Relaxed crystal structures

WO2Br2 (Cc), relaxed in r2SCAN+D4:
{"group": "Cc", "cell": {"a": 15.774, "b": 3.865, "c": 7.588, "beta": 103.86}, "sites": [["W", "4a", 0, 0.0564, 0], ["O", "4a", 0, 0.0065, 0.2341], ["O", "4a", 0, 0.4897, 0.4857], ["Br", "4a", 0.159, 0.0098, 0.5508], ["Br", "4a", 0.841, 0.0099, 0.3925]]}

W2O5Cl2 (C2/m), relaxed in r2SCAN+D4:
{"group": "C2/m", "cell": {"a": 5.477, "b": 5.446, "c": 11.117, "beta": 104.51}, "sites": [["W", "4i", 0.1538, 0, 0.1722], ["O", "2a", 0, 0, 0], ["O", "8j", 0.3606, 0.2476, 0.1714], ["Cl", "4i", 0.1908, 0, 0.3822]]}

WO3 (P4/nmm), relaxed in r2SCAN+D4:
{"group": "P4/nmm", "origin": 2, "cell": {"a": 5.295, "c": 3.956}, "sites": [["W", "2c", 0.25, 0.25, 0.0697], ["O", "2c", 0.25, 0.25, 0.5095], ["O", "4d", 0, 0, 0]]}

GeWO4 (P2/c), relaxed in r2SCAN+D4:
{"group": "P2/c", "cell": {"a": 4.799, "b": 6.923, "c": 4.987, "beta": 83.92}, "sites": [["W", "2e", 0, 0.1559, 0.25], ["Ge", "2f", 0.5, 0.7185, 0.25], ["O", "4g", 0.2259, 0.9095, 0.4155], ["O", "4g", 0.2343, 0.3136, 0.3801]]}

W2O5Cl2 (C2/m), relaxed in optB86b-vdW:
{"group": "C2/m", "cell": {"a": 5.481, "b": 5.462, "c": 11.117, "beta": 104.58}, "sites": [["W", "4i", 0.1508, 0, 0.1737], ["O", "2a", 0, 0, 0], ["O", "8j", 0.3614, 0.2486, 0.1732], ["Cl", "4i", 0.1931, 0, 0.3852]]}
